Relaxed surfaces of Pd5TlAs (P4/mmm)

Miller indices refer to the conventional cell with roughly a = 4.0 Å, c = 7.1 Å. A slab's termination, or an adsorbate's site, needn't be the most stable one. Unless it was free, the lattice is the bulk crystal's, which may come from another functional.

A (112) slab with H added as an adsorbate (As4HPd20Tl4), relaxed in RPBE with the first 14 atoms held:
29
Lattice="5.8041 0 0 0 9.2848 0 0 0 21.5971" pbc="T T F"
Tl 2.902 5.688 5.951
As 2.902 1.034 6.138
Pd 1.458 3.142 6.074
Pd 4.346 3.142 6.074
Pd 0 5.693 6.269
Pd 1.481 8.229 6.428
Pd 4.323 8.229 6.428
Pd 1.451 1.271 8.202
Pd 4.354 1.271 8.202
Pd 2.902 3.865 8.443
As 0 8.504 8.414
Tl 0 3.849 8.459
Pd 1.456 6.403 8.635
Pd 4.348 6.403 8.635
Pd 1.447 8.749 10.478
Pd 4.357 8.749 10.478
Pd 0 2.01 10.664
Tl 2.902 2.015 10.653
As 2.902 6.655 10.683
Pd 1.454 4.584 10.897
Pd 4.35 4.584 10.897
Pd 1.427 6.913 12.664
Pd 4.377 6.913 12.664
Pd 2.902 0.216 12.921
As 0 4.81 12.953
Pd 1.463 2.737 13.104
Pd 4.341 2.737 13.104
Tl 0 0.186 13.172
H 2.902 1.791 13.874

A (112) slab with H added as an adsorbate (As4HPd20Tl4), relaxed in RPBE with the first 14 atoms held:
29
Lattice="5.8041 0 0 0 9.2848 0 0 0 21.5971" pbc="T T F"
Tl 2.902 5.688 5.951
As 2.902 1.034 6.138
Pd 1.458 3.142 6.074
Pd 4.346 3.142 6.074
Pd 0 5.693 6.269
Pd 1.481 8.229 6.428
Pd 4.323 8.229 6.428
Pd 1.451 1.271 8.202
Pd 4.354 1.271 8.202
Pd 2.902 3.865 8.443
As 0 8.504 8.414
Tl 0 3.849 8.459
Pd 1.456 6.403 8.635
Pd 4.348 6.403 8.635
Pd 1.437 8.742 10.478
Pd 4.367 8.742 10.478
Tl 2.902 2.008 10.642
Pd 0 2.006 10.657
As 2.902 6.648 10.676
Pd 1.445 4.623 10.906
Pd 4.359 4.623 10.906
Pd 1.444 6.906 12.755
Pd 4.36 6.906 12.755
Pd 2.902 0.175 12.924
Pd 1.451 2.734 13.008
Pd 4.353 2.734 13.008
As 0 4.831 12.991
Tl 0 0.197 13.174
H 2.902 7.765 13.557

A (112) slab with S added as an adsorbate (As4Pd20STl4), relaxed in RPBE with the first 14 atoms held:
29
Lattice="5.8041 0 0 0 9.2848 0 0 0 21.5971" pbc="T T F"
Tl 2.902 5.688 5.951
As 2.902 1.034 6.138
Pd 1.458 3.142 6.074
Pd 4.346 3.142 6.074
Pd 0 5.693 6.269
Pd 1.481 8.229 6.428
Pd 4.323 8.229 6.428
Pd 1.451 1.271 8.202
Pd 4.354 1.271 8.202
Pd 2.902 3.865 8.443
As 0 8.504 8.414
Tl 0 3.849 8.459
Pd 1.456 6.403 8.635
Pd 4.348 6.403 8.635
Pd 1.457 8.757 10.473
Pd 4.347 8.757 10.473
Pd 0 2.027 10.69
Tl 2.902 2.019 10.672
As 2.902 6.649 10.67
Pd 1.443 4.576 10.909
Pd 4.361 4.576 10.909
Pd 1.437 6.9 12.668
Pd 4.367 6.9 12.668
Pd 2.902 0.201 12.985
As 0 4.822 12.983
Tl 0 0.114 13.099
Pd 1.427 2.755 13.166
Pd 4.377 2.755 13.166
S 2.902 1.825 14.723

A (112) slab with S added as an adsorbate (As4Pd20STl4), relaxed in RPBE with the first 14 atoms held:
29
Lattice="5.8041 0 0 0 9.2848 0 0 0 21.5971" pbc="T T F"
Tl 2.902 5.688 5.951
As 2.902 1.034 6.138
Pd 1.458 3.142 6.074
Pd 4.346 3.142 6.074
Pd 0 5.693 6.269
Pd 1.481 8.229 6.428
Pd 4.323 8.229 6.428
Pd 1.451 1.271 8.202
Pd 4.354 1.271 8.202
Pd 2.902 3.865 8.443
As 0 8.504 8.414
Tl 0 3.849 8.459
Pd 1.456 6.403 8.635
Pd 4.348 6.403 8.635
Pd 1.439 8.728 10.494
Pd 4.365 8.728 10.494
Tl 2.902 2.028 10.627
Pd 0 2.019 10.657
As 2.902 6.651 10.685
Pd 1.439 4.64 10.897
Pd 4.365 4.64 10.897
Pd 1.468 6.849 12.831
Pd 4.336 6.849 12.831
Pd 2.902 0.246 12.909
Pd 1.473 2.775 13.03
Pd 4.332 2.775 13.03
As 0 4.793 12.979
Tl 0 0.26 13.123
S 2.902 7.837 14.483
